Relaxed point defects in Ca3SnTe4 (Pm-3m)

Each is one defect in a periodic cell, named by the atoms that it adds and removes. Nearby atoms may have rearranged, and its site needn't be the most stable one. Unless it was free, the lattice is the bulk crystal's, which may come from another functional.

Te in place of one Ca atom (Ca17Sn6Te25, charge -3, atomic moments summing to 0.6 μB), relaxed in r2SCAN+rVV10:
48
Lattice="-6.3458 -6.3458 6.3458 -6.3458 6.3458 6.3458 -6.3458 0 -12.6915" pbc="T T T"
Te -6.342 0.482 -9.522
Ca -9.51 -3.248 -6.36
Sn -6.368 -0.074 -6.351
Te -9.539 -0.081 -6.311
Ca -9.519 3.099 -6.336
Te -12.696 3.267 -6.283
Sn -12.663 6.269 -6.338
Sn -12.68 -0.529 -5.85
Te -9.259 -3.284 -3.21
Te -12.678 -1.991 -3.175
Ca -15.644 -0.155 -3.176
Ca -9.737 -0.157 -3.179
Te -6.368 -0.027 -3.165
Ca -3.167 -0.023 -3.176
Te -12.698 1.018 -3.19
Te -9.491 3.223 -3.15
Ca -12.684 3.88 -3.171
Ca -6.344 3.162 -2.999
Sn -12.688 -0.531 -0.524
Ca -9.578 -3.25 -0.065
Te -6.331 -3.173 -0.108
Te -12.678 3.263 -0.067
Sn -6.369 -0.263 0.015
Te -15.835 -0.079 -0.045
Te -9.533 -0.084 -0.038
Te -3.188 -0.058 -0.012
Ca -9.551 3.124 -0.031
Te -9.497 6.287 0.005
Te -6.35 3.173 0.104
Te -12.708 -3.337 0.346
Ca -6.338 -3.184 2.992
Te -3.191 -3.116 3.147
Te -6.399 -0.036 3.141
Ca -12.605 3.156 3.075
Te -9.514 -3.222 3.168
Ca -9.514 -0.069 3.168
Ca -15.809 0.023 3.155
Te -12.627 -0.036 3.201
Ca -3.218 0.026 3.183
Te -9.512 3.126 3.17
Te -3.42 3.066 3.204
Ca -6.418 3.158 3.267
Te -6.323 -3.338 5.992
Sn -12.658 -0.261 6.326
Ca -9.452 -3.251 6.402
Te -9.495 -0.086 6.375
Ca -9.479 3.123 6.372
Te -12.658 -0.024 9.506

Te in place of one Sn atom (Ca18Sn5Te25, charge +2), relaxed in r2SCAN+rVV10:
48
Lattice="-6.3458 -6.3458 6.3458 -6.3458 6.3458 6.3458 -6.3458 0 -12.6915" pbc="T T T"
Te -6.32 -0.014 -9.578
Ca -9.517 0.019 -9.511
Ca -9.494 -3.157 -6.353
Te -9.557 0.015 -6.358
Ca -9.456 3.17 -6.358
Sn -12.73 -0.332 -6.279
Sn -6.398 0.22 -6.306
Te -6.346 0.03 -3.297
Ca -12.674 -3.169 -3.181
Te -9.514 -3.159 -3.19
Ca -6.336 -3.142 -3.186
Ca -15.862 0.017 -3.167
Te -12.677 0.009 -3.157
Ca -9.493 0.014 -3.194
Ca -3.201 0.025 -3.209
Te -9.517 3.183 -3.195
Ca -12.674 3.173 -3.135
Sn -12.695 0.237 -0.054
Te -6.339 3.244 -0.069
Te -9.519 -6.345 -0.005
Te -12.672 -3.232 -0.015
Ca -9.523 -3.193 -0.019
Te -6.363 -3.08 -0.021
Te -15.715 -0.005 0.017
Te -9.511 0.005 0.004
Te -3.368 0.014 -0.009
Te -12.665 3.092 0.009
Ca -9.499 3.198 -0.019
Sn -6.39 -0.238 0.228
Ca -12.682 -3.145 3.134
Ca -6.334 3.208 3.088
Ca -6.341 -3.158 3.154
Te -3.159 -3.155 3.157
Te -9.501 -3.149 3.155
Ca -15.825 0.013 3.198
Ca -9.542 0.02 3.199
Te -6.356 0.023 3.23
Te -9.496 3.191 3.164
Te -12.681 0.031 3.261
Te -6.332 -3.192 6.33
Ca -9.52 -3.137 6.318
Ca -9.559 3.184 6.327
Te -6.33 3.36 6.32
Sn -12.7 -0.22 6.368
Te -9.507 0.012 6.366
Te -6.393 6.094 6.389
Te -9.507 -3.158 9.501
Te -12.715 0.009 9.573

Te in place of one Sn atom (Ca18Sn5Te25, charge +1, atomic moments summing to 0.6 μB), relaxed in r2SCAN+rVV10:
48
Lattice="-6.3458 -6.3458 6.3458 -6.3458 6.3458 6.3458 -6.3458 0 -12.6915" pbc="T T T"
Te -6.322 -0.017 -9.613
Ca -9.52 0.008 -9.508
Ca -9.547 -3.155 -6.357
Te -9.524 0.002 -6.351
Ca -9.524 3.147 -6.361
Sn -12.708 -0.086 -6.29
Te -3.173 0 -6.347
Sn -6.383 0.222 -6.3
Te -12.713 6.239 -6.304
Te -6.342 0.021 -3.274
Ca -12.685 -3.166 -3.213
Te -9.513 -3.168 -3.184
Ca -6.34 -3.154 -3.19
Ca -15.858 0.006 -3.176
Ca -9.504 0.004 -3.188
Ca -3.188 0.016 -3.205
Ca -12.685 3.147 -3.2
Te -9.515 3.174 -3.185
Te -12.68 -0.005 -3.135
Te -12.694 -3.244 -0.021
Ca -9.525 -3.185 -0.017
Te -6.344 -3.092 -0.014
Te -15.842 -0.006 0.016
Te -9.515 0.003 0.004
Te -3.212 0.012 -0.01
Sn -12.708 0.236 -0.01
Te -12.689 3.097 -0.015
Ca -9.507 3.188 -0.018
Te -6.337 3.246 -0.04
Sn -6.352 -0.238 0.153
Ca -12.685 -3.155 3.143
Te -9.51 -3.158 3.152
Ca -6.34 -3.153 3.189
Te -3.166 -3.165 3.16
Ca -15.835 0.003 3.2
Ca -9.53 0.013 3.192
Te -6.349 0.008 3.172
Te -9.512 3.184 3.154
Ca -6.34 3.184 3.155
Te -12.684 0.02 3.251
Ca -9.491 -3.13 6.327
Te -6.346 -3.096 6.337
Ca -9.499 3.17 6.329
Te -6.34 3.167 6.327
Sn -12.685 -0.223 6.384
Te -9.524 0.013 6.358
Te -9.514 -3.168 9.504
Te -12.707 0.008 9.601

Ca in place of one Te atom (Ca19Sn6Te23, charge +2, atomic moments summing to 0.9 μB), relaxed in r2SCAN+rVV10:
48
Lattice="-6.3458 -6.3458 6.3458 -6.3458 6.3458 6.3458 -6.3458 0 -12.6915" pbc="T T T"
Te -6.19 0.018 -9.594
Ca -9.477 0.083 -9.536
Te -12.437 -2.994 -6.373
Ca -9.187 -2.685 -6.448
Te -9.572 0.266 -6.378
Te -12.531 3.266 -6.363
Sn -12.717 -0.013 -6.311
Sn -6.313 0.139 -6.264
Ca -9.264 3.305 -6.349
Te -9.428 -3.273 -3.337
Te -15.728 -3.098 -3.174
Te -12.629 0.016 -3.25
Ca -9.476 -0.017 -3.185
Te -6.323 -0.05 -3.198
Ca -3.135 -0.024 -3.172
Te -15.731 3.235 -3.211
Ca -12.548 3.169 -3.168
Te -9.392 3.175 -3.198
Ca -12.571 -3.123 -3.145
Sn -0.854 -0.419 -0.06
Sn -14.236 0.274 -0.13
Te -12.523 -3.287 0.016
Ca -9.414 -3.277 -0.027
Te -6.3 -3.168 -0.022
Te -9.638 -0.135 -0.046
Te -3.577 -0.063 -0.03
Te -12.625 2.65 0.001
Ca -9.369 3.024 -0.002
Te -6.184 3.171 -0.008
Sn -6.726 -0.275 0.06
Te -9.519 6.218 0.088
Ca -17.33 0.756 0.351
Ca -6.233 -3.133 3.135
Ca -9.476 -0.037 3.122
Te -6.302 0.019 3.112
Ca -6.227 3.187 3.13
Ca -12.547 -3.209 3.188
Te -9.381 -3.217 3.17
Ca -12.587 3.111 3.17
Te -9.402 3.151 3.158
Te -12.604 -0.054 3.329
Ca -15.659 -0.072 3.408
Ca -9.371 -3.158 6.319
Sn -12.669 -0.263 6.316
Te -9.526 -0.025 6.292
Ca -9.511 3.092 6.298
Ca -9.373 0.062 9.364
Te -12.539 0.028 9.786

Ca in place of one Te atom (Ca19Sn6Te23, charge +4), relaxed in r2SCAN+rVV10:
48
Lattice="-6.3458 -6.3458 6.3458 -6.3458 6.3458 6.3458 -6.3458 0 -12.6915" pbc="T T T"
Te -6.307 0.023 -9.532
Ca -9.288 -3.062 -6.732
Te -9.46 0.04 -6.368
Sn -6.316 0.137 -6.37
Ca -9.538 3.201 -6.37
Sn -12.649 -0.029 -6.346
Te -12.172 -3.058 -5.767
Ca -9.579 -0.075 -3.211
Te -6.411 -0.097 -3.194
Ca -3.213 -0.01 -3.198
Te -9.448 2.845 -3.246
Ca -6.235 3.074 -3.23
Ca -12.671 3.194 -3.236
Ca -10.636 -4.183 -3.119
Ca -13.455 -2.81 -3.108
Te -12.732 0.098 -3.102
Te -12.312 -3.243 -0.363
Te -9.503 -6.222 -0.223
Te -6.293 -3.251 -0.068
Te -6.363 3.096 -0.07
Te -9.525 -0.07 -0.049
Te -3.19 0.028 -0.018
Sn -6.346 0.208 0.004
Ca -9.466 3.121 -0.039
Te -12.618 3.161 0.023
Sn -12.663 0.217 0.051
Te -15.877 0.153 0.199
Ca -9.302 -3.136 0.411
Ca -3.216 0.04 3.135
Te -9.511 3.173 3.095
Ca -6.525 3.175 3.134
Ca -6.281 -3.156 3.193
Ca -15.625 -0.69 3.158
Te -12.665 -0.013 3.189
Ca -9.485 -0.013 3.202
Te -6.356 -0.02 3.199
Ca -12.465 3.134 3.155
Te -3.56 3.224 3.215
Te -9.445 -3.189 3.372
Ca -9.478 3.182 6.249
Te -6.34 3.259 6.313
Sn -6.42 6.234 6.267
Ca -9.576 -3.165 6.438
Te -9.476 -0.007 6.386
Sn -12.617 0.194 6.352
Te -9.499 3.23 9.349
Te -12.747 0.043 9.502
Ca -9.62 0.108 9.554

Ca in place of one Te atom (Ca19Sn6Te23, charge -2, atomic moments summing to 0.9 μB), loosely relaxed in r2SCAN+rVV10:
48
Lattice="-6.3458 -6.3458 6.3458 -6.3458 6.3458 6.3458 -6.3458 0 -12.6915" pbc="T T T"
Ca -9.399 0.106 -9.576
Te -6.18 0.01 -9.462
Ca -9.231 -3.086 -6.475
Te -9.352 0.02 -6.379
Te -12.446 -3.136 -6.33
Sn -6.186 -0.006 -6.298
Ca -9.216 3.197 -6.279
Sn -12.501 -0.008 -6.238
Te -12.307 3.003 -6.249
Te -15.699 3.304 -3.322
Te -9.391 -3.235 -3.24
Te -12.546 0.007 -3.228
Ca -9.438 -0.035 -3.165
Te -6.292 -0.011 -3.158
Ca -15.647 0.129 -3.168
Te -15.735 -3.066 -3.132
Ca -12.555 -3.137 -3.105
Ca -3.142 -0.09 -3.108
Te -9.338 3.115 -3.127
Ca -12.515 3.163 -3.132
Te -12.509 -3.202 0.026
Ca -9.437 -3.18 -0.015
Te -6.292 -3.051 -0.028
Sn -6.734 -0.174 0.024
Te -9.745 -0.066 -0.022
Sn -14.941 0.047 0.02
Ca -9.404 3.11 -0.023
Te -12.518 3.158 -0.027
Te -6.181 3.323 0.046
Te -3.71 0.337 0.068
Ca -17.892 0.33 0.324
Ca -9.433 -0.04 3.139
Te -6.274 0.041 3.128
Ca -12.59 3.147 3.095
Te -9.476 3.068 3.057
Ca -12.522 -3.162 3.177
Te -9.356 -3.212 3.185
Ca -6.187 -3.095 3.176
Ca -15.64 -0.086 3.275
Te -12.554 -0.014 3.284
Ca -6.29 3.224 3.261
Sn -7.582 5.467 5.651
Ca -9.489 3.191 6.196
Sn -12.59 -0.149 6.255
Te -9.379 0.062 6.349
Ca -9.322 -3.06 6.368
Te -15.717 -0.015 6.415
Te -12.506 0.1 9.599

Ca in place of one Te atom (Ca19Sn6Te23, charge -4), loosely relaxed in r2SCAN+rVV10:
48
Lattice="-6.3458 -6.3458 6.3458 -6.3458 6.3458 6.3458 -6.3458 0 -12.6915" pbc="T T T"
Ca -9.445 -0.063 -9.434
Te -6.218 -0.08 -9.131
Ca -9.347 3.25 -6.407
Ca -9.37 -3.253 -6.334
Te -12.581 -3.081 -6.331
Te -9.429 -0.008 -6.268
Sn -6.242 0.037 -6.128
Sn -12.614 0.015 -6.046
Te -12.635 2.931 -6.048
Ca -12.851 -5.959 -5.656
Te -15.572 -3.368 -3.307
Ca -15.666 -0.07 -3.181
Te -15.737 3.171 -3.178
Ca -12.504 -3.168 -3.06
Te -9.355 -3.149 -3.127
Ca -9.4 -0.001 -3.114
Ca -2.974 0.026 -3.146
Te -9.376 3.141 -3.138
Te -12.542 -0.063 -3.042
Te -6.195 0.043 -3.031
Ca -12.559 3.095 -2.998
Te -6.197 -3.092 -0.051
Te -12.539 -3.166 0.043
Ca -9.416 -3.124 0.002
Sn -15.842 0.04 0.003
Te -9.399 0.043 0.016
Te -3.121 0.007 0.02
Ca -9.431 3.192 0.006
Te -6.239 3.174 0.007
Sn -6.37 0.181 0.071
Te -12.554 3.193 0.078
Te -12.57 0.042 2.875
Ca -15.751 -0.025 3.059
Ca -9.435 0.032 3.134
Ca -12.547 3.191 3.148
Ca -12.575 -3.11 3.153
Te -9.401 -3.136 3.172
Ca -6.198 -3.126 3.176
Te -6.251 0.017 3.213
Te -9.349 3.208 3.186
Ca -6.152 3.151 3.153
Sn -12.608 0.297 5.956
Ca -9.411 -3.165 6.322
Te -15.753 0.044 6.309
Te -9.455 0.011 6.291
Ca -9.357 3.205 6.364
Te -12.667 0.264 8.946
Sn -11.628 -1.073 11.315

Ca in place of one Te atom (Ca19Sn6Te23, charge +3, atomic moments summing to 0.5 μB), loosely relaxed in r2SCAN+rVV10:
48
Lattice="-6.3458 -6.3458 6.3458 -6.3458 6.3458 6.3458 -6.3458 0 -12.6915" pbc="T T T"
Te -6.213 0.001 -9.666
Ca -9.495 0.048 -9.516
Te -12.399 -3.01 -6.376
Ca -9.125 -2.649 -6.439
Te -9.667 0.261 -6.353
Te -12.543 3.264 -6.374
Ca -9.291 3.257 -6.385
Sn -6.385 0.2 -6.191
Te -9.424 -3.328 -3.383
Ca -12.578 -3.16 -3.173
Te -15.732 -3.123 -3.19
Ca -9.507 -0.018 -3.174
Te -6.355 -0.027 -3.151
Te -15.731 3.166 -3.164
Ca -12.543 3.157 -3.186
Te -9.391 3.194 -3.241
Ca -3.155 -0.03 -3.137
Te -12.693 -0.006 -3.03
Sn -0.822 -0.401 -0.054
Te -9.647 -0.132 -0.055
Te -12.53 -3.253 -0.011
Ca -9.41 -3.279 -0.03
Te -6.298 -3.162 -0.031
Te -3.555 -0.068 0.009
Sn -13.66 0.258 -0.028
Te -12.507 2.887 -0.02
Ca -9.326 3.043 -0.01
Te -6.159 3.189 -0.031
Sn -6.745 -0.284 0.102
Te -9.618 6.227 0.141
Ca -17.236 0.756 0.298
Ca -6.235 -3.151 3.133
Ca -9.526 -0.037 3.099
Ca -6.226 3.18 3.117
Ca -12.548 -3.194 3.167
Te -9.383 -3.219 3.157
Te -12.694 -0.03 3.168
Te -6.331 0.008 3.203
Ca -12.561 3.136 3.16
Te -9.388 3.148 3.163
Ca -15.746 -0.087 3.518
Te -9.613 -0.033 6.236
Ca -9.351 -3.175 6.299
Sn -12.745 -0.263 6.342
Sn -6.452 -0.029 6.34
Ca -9.501 3.092 6.305
Ca -9.417 0.008 9.272
Te -12.548 0.012 9.693

Ca in place of one Te atom (Ca19Sn6Te23, charge +1, atomic moments summing to 0.5 μB), loosely relaxed in r2SCAN+rVV10:
48
Lattice="-6.3458 -6.3458 6.3458 -6.3458 6.3458 6.3458 -6.3458 0 -12.6915" pbc="T T T"
Te -6.213 -0.008 -9.601
Te -12.404 -3.148 -6.356
Ca -9.238 -2.925 -6.42
Sn -12.648 -0.009 -6.353
Te -9.484 0.09 -6.377
Ca -9.246 3.154 -6.359
Sn -6.325 0.171 -6.326
Te -12.365 3.07 -6.325
Te -9.405 -3.251 -3.265
Ca -12.551 -3.174 -3.165
Te -15.717 -3.101 -3.159
Ca -9.52 -0.02 -3.158
Te -6.379 -0.007 -3.157
Ca -12.541 3.146 -3.175
Te -15.727 3.22 -3.228
Te -9.369 3.202 -3.209
Te -12.678 -0.007 -3.091
Ca -3.202 -0.005 -3.104
Sn -1.111 -0.605 -0.285
Te -12.495 -3.276 0.003
Ca -9.401 -3.228 -0.009
Te -6.278 -3.092 -0.028
Sn -6.838 -0.218 -0.001
Te -9.825 -0.099 -0.029
Sn -13.499 0.2 -0.02
Te -3.772 0.196 0.036
Te -12.557 2.993 -0.023
Ca -9.365 3.071 -0.005
Te -6.168 3.289 0.006
Te -9.512 6.27 0.128
Ca -17.468 0.396 0.199
Ca -9.504 -0.012 3.124
Ca -3.135 0.063 3.135
Ca -12.58 3.165 3.145
Ca -12.539 -3.175 3.186
Te -9.376 -3.189 3.175
Ca -6.22 -3.131 3.153
Te -12.674 -0.006 3.217
Te -6.326 0.01 3.193
Te -9.401 3.171 3.154
Ca -6.216 3.172 3.176
Ca -15.746 -0.03 3.458
Ca -9.326 -3.118 6.335
Sn -12.715 -0.179 6.296
Te -9.503 0.036 6.283
Ca -9.461 3.199 6.285
Ca -9.402 0.05 9.357
Te -12.579 0.023 9.707

Ca in place of one Te atom (Ca19Sn6Te23, charge -1, atomic moments summing to 0.5 μB), loosely relaxed in r2SCAN+rVV10:
48
Lattice="-6.3458 -6.3458 6.3458 -6.3458 6.3458 6.3458 -6.3458 0 -12.6915" pbc="T T T"
Te -6.177 -0.005 -9.555
Ca -9.408 0.064 -9.576
Ca -9.212 -3.095 -6.409
Te -9.358 0.02 -6.392
Te -12.429 -3.203 -6.344
Sn -12.495 -0.056 -6.262
Sn -6.207 -0.002 -6.317
Te -12.355 2.987 -6.303
Ca -9.233 3.2 -6.312
Te -12.551 -0.004 -3.253
Te -15.712 3.262 -3.283
Te -9.387 -3.175 -3.191
Te -15.703 -3.13 -3.181
Ca -9.452 0.001 -3.173
Te -6.32 0.016 -3.182
Ca -3.203 0.039 -3.184
Ca -15.634 0.06 -3.156
Ca -12.538 -3.15 -3.119
Ca -12.517 3.151 -3.135
Te -9.356 3.158 -3.128
Te -12.54 -3.184 0.017
Ca -9.458 -3.161 -0.01
Te -6.308 -3.084 -0.019
Sn -6.784 -0.196 0.023
Sn -14.888 0.044 0.016
Te -9.751 -0.024 0.005
Te -3.76 0.287 -0.002
Te -12.503 3.161 -0.004
Ca -9.38 3.154 0.001
Te -6.165 3.31 0.012
Ca -17.749 0.266 0.237
Te -6.281 0.01 3.108
Ca -12.584 3.182 3.127
Te -9.362 -3.158 3.177
Ca -12.547 -3.131 3.164
Ca -6.196 -3.118 3.168
Ca -9.437 0.009 3.158
Te -9.384 3.195 3.167
Ca -6.176 3.155 3.176
Ca -15.627 -0.023 3.255
Te -12.542 0.021 3.325
Sn -7.601 5.552 5.84
Ca -9.315 -3.081 6.348
Sn -12.598 -0.147 6.281
Ca -9.521 3.109 6.302
Te -15.721 0.002 6.395
Te -9.39 0.022 6.357
Te -12.575 0.035 9.66

Ca in place of one Te atom (Ca19Sn6Te23, charge -3, atomic moments summing to 0.5 μB), loosely relaxed in r2SCAN+rVV10:
48
Lattice="-6.3458 -6.3458 6.3458 -6.3458 6.3458 6.3458 -6.3458 0 -12.6915" pbc="T T T"
Ca -9.388 0.078 -9.604
Te -6.171 0.019 -9.467
Ca -9.197 -3.155 -6.395
Te -9.338 0.018 -6.399
Te -12.418 -3.15 -6.327
Sn -6.169 0.004 -6.326
Te -12.327 2.995 -6.284
Ca -9.211 3.28 -6.336
Sn -12.472 -0.024 -6.249
Te -12.536 0.014 -3.254
Te -15.701 3.281 -3.314
Te -15.723 -3.135 -3.188
Te -9.393 -3.138 -3.153
Ca -9.446 0.004 -3.182
Te -6.306 -0.006 -3.159
Ca -12.546 -3.128 -3.098
Ca -3.165 -0.084 -3.107
Ca -15.633 0.056 -3.053
Ca -12.514 3.165 -3.141
Te -9.341 3.151 -3.139
Te -12.5 -3.204 0.03
Ca -9.444 -3.168 -0.005
Te -6.287 -3.096 -0.03
Sn -6.757 -0.206 0.012
Te -9.77 -0.037 -0.014
Sn -15.027 0.052 0.028
Te -3.769 0.355 0.042
Ca -9.379 3.148 -0.036
Te -12.471 3.204 -0.031
Te -6.165 3.325 0.036
Ca -17.874 0.276 0.277
Te -6.282 0.023 3.117
Ca -12.606 3.144 3.082
Te -9.466 3.073 3.057
Te -9.351 -3.2 3.177
Ca -12.532 -3.147 3.164
Ca -6.174 -3.113 3.182
Ca -15.617 0.005 3.179
Ca -9.436 -0.038 3.158
Ca -6.268 3.21 3.239
Te -12.533 -0.01 3.333
Sn -7.65 5.482 5.725
Ca -9.484 3.132 6.209
Sn -12.59 -0.138 6.297
Ca -9.296 -3.078 6.364
Te -15.713 0.002 6.399
Te -9.388 0.031 6.383
Te -12.559 0.073 9.63

Sn in place of one Te atom (Ca18Sn7Te23, charge -2), loosely relaxed in r2SCAN+rVV10:
48
Lattice="-6.3458 -6.3458 6.3458 -6.3458 6.3458 6.3458 -6.3458 0 -12.6915" pbc="T T T"
Te -6.337 0.002 -9.489
Sn -6.335 0.016 -6.366
Ca -9.513 -3.201 -6.349
Sn -12.698 -0.068 -6.322
Te -9.516 0.005 -6.349
Ca -9.513 3.219 -6.347
Ca -12.687 -3.167 -3.172
Te -9.512 -3.149 -3.154
Te -12.692 0.004 -3.211
Ca -9.52 0.004 -3.154
Te -6.34 0.003 -3.168
Ca -12.687 3.177 -3.172
Te -9.513 3.157 -3.153
Ca -15.875 0.005 -3.132
Ca -3.173 0.004 -3.148
Te -12.67 -3.223 -0.002
Te -6.344 -3.173 -0.003
Ca -9.52 -3.147 -0.003
Sn -18.677 -0.104 0.02
Sn -15.863 0.009 -0.007
Sn -13.044 0.02 -0.003
Te -9.526 0 0.001
Sn -6.342 -0.005 -0.001
Te -3.156 0.006 -0.007
Ca -9.524 3.149 -0.003
Te -12.675 3.207 -0.002
Te -6.349 3.184 -0.004
Te -3.169 -3.148 3.148
Ca -15.848 0.004 3.12
Ca -9.514 0.003 3.139
Ca -3.165 0.005 3.146
Te -3.17 3.158 3.15
Ca -12.695 -3.165 3.159
Te -9.517 -3.17 3.172
Ca -6.337 -3.172 3.181
Te -12.663 0.003 3.195
Te -6.346 0.003 3.155
Ca -12.694 3.17 3.161
Te -9.517 3.176 3.171
Ca -6.337 3.183 3.18
Ca -9.515 -3.19 6.345
Te -6.361 -3.103 6.346
Te -9.523 0.007 6.332
Ca -9.511 3.207 6.344
Te -6.352 3.159 6.346
Te -15.853 0.001 6.351
Sn -12.69 -0.007 6.35
Te -12.717 0.002 9.488
